Relaxed point defects in ScHf3C4 (R-3m)

Each is one defect in a periodic cell, named by the atoms that it adds and removes. Nearby atoms may have rearranged, and its site needn't be the most stable one. Unless it was free, the lattice is the bulk crystal's, which may come from another functional.

O in place of one C atom (C35Hf27OSc9), relaxed in r2SCAN:
72
Lattice="9.8563 0 0 -4.9281 -8.5358 0 13.1417 7.5873 -10.7515" pbc="T T T"
O 6.571 -1.897 -9.358
C 13.166 -1.899 -9.35
C 9.867 3.815 -9.35
C 16.427 3.793 -9.351
C 9.832 -1.899 -9.35
C 8.2 0.928 -9.35
C 11.499 0.948 -9.348
C 14.798 0.929 -9.349
C 13.132 3.815 -9.349
Hf 9.854 -0.001 -8.084
Hf 13.144 -0.001 -8.085
Hf 16.426 0.038 -8.067
Hf 11.499 2.848 -8.085
Hf 14.784 2.845 -8.088
Hf 18.069 2.846 -8.086
Hf 13.174 5.67 -8.067
Hf 16.427 5.689 -8.086
Hf 19.68 5.672 -8.067
C 3.29 -3.791 -6.715
C 6.571 -3.782 -6.722
C 9.851 -3.79 -6.714
C 4.938 -0.954 -6.722
C 8.204 -0.954 -6.721
C 11.498 -0.95 -6.705
C 6.572 1.891 -6.714
C 9.855 1.897 -6.705
C 13.142 1.897 -6.705
Hf 4.925 -4.744 -5.37
Hf 3.282 -1.898 -5.37
Hf 6.571 -1.897 -5.381
Hf 9.859 -1.9 -5.372
Hf 11.5 0.949 -5.371
Hf 4.927 0.953 -5.371
Hf 8.213 0.952 -5.372
Hf 13.145 3.79 -5.371
Hf 16.425 3.793 -5.383
C 4.929 -2.845 -4.052
C 13.143 -0.002 -4.052
C 11.498 2.848 -4.052
C 14.784 2.845 -4.052
C 8.214 -2.845 -4.05
C 11.499 -2.842 -4.05
C 6.572 0 -4.05
C 9.855 -0.001 -4.049
C 8.217 2.844 -4.05
Hf -1.643 -6.639 -2.656
Hf 1.641 -6.639 -2.663
Hf 4.929 -6.641 -2.662
Hf -0.001 -3.795 -2.663
Hf 3.283 -3.795 -2.667
Hf 6.573 -3.795 -2.662
Hf 1.642 -0.947 -2.662
Hf 4.929 -0.946 -2.662
Hf 8.214 -0.948 -2.665
C 1.642 -4.742 -1.407
C 4.93 -4.742 -1.403
C 8.214 -4.74 -1.402
C 3.287 -1.895 -1.403
C 6.581 -1.891 -1.386
C 9.847 -1.891 -1.384
C 4.931 0.948 -1.402
C 8.214 0.937 -1.384
C 11.499 0.948 -1.401
Sc 0 -5.691 -0.002
Sc 3.285 -5.69 0
Sc 6.571 -5.691 -0.002
Sc -1.643 -2.855 -0.007
Sc 1.643 -2.846 0
Sc 4.927 -2.846 0
Sc 3.285 0 -0.002
Sc 6.563 0.004 -0.007
Sc 9.863 0.004 -0.007
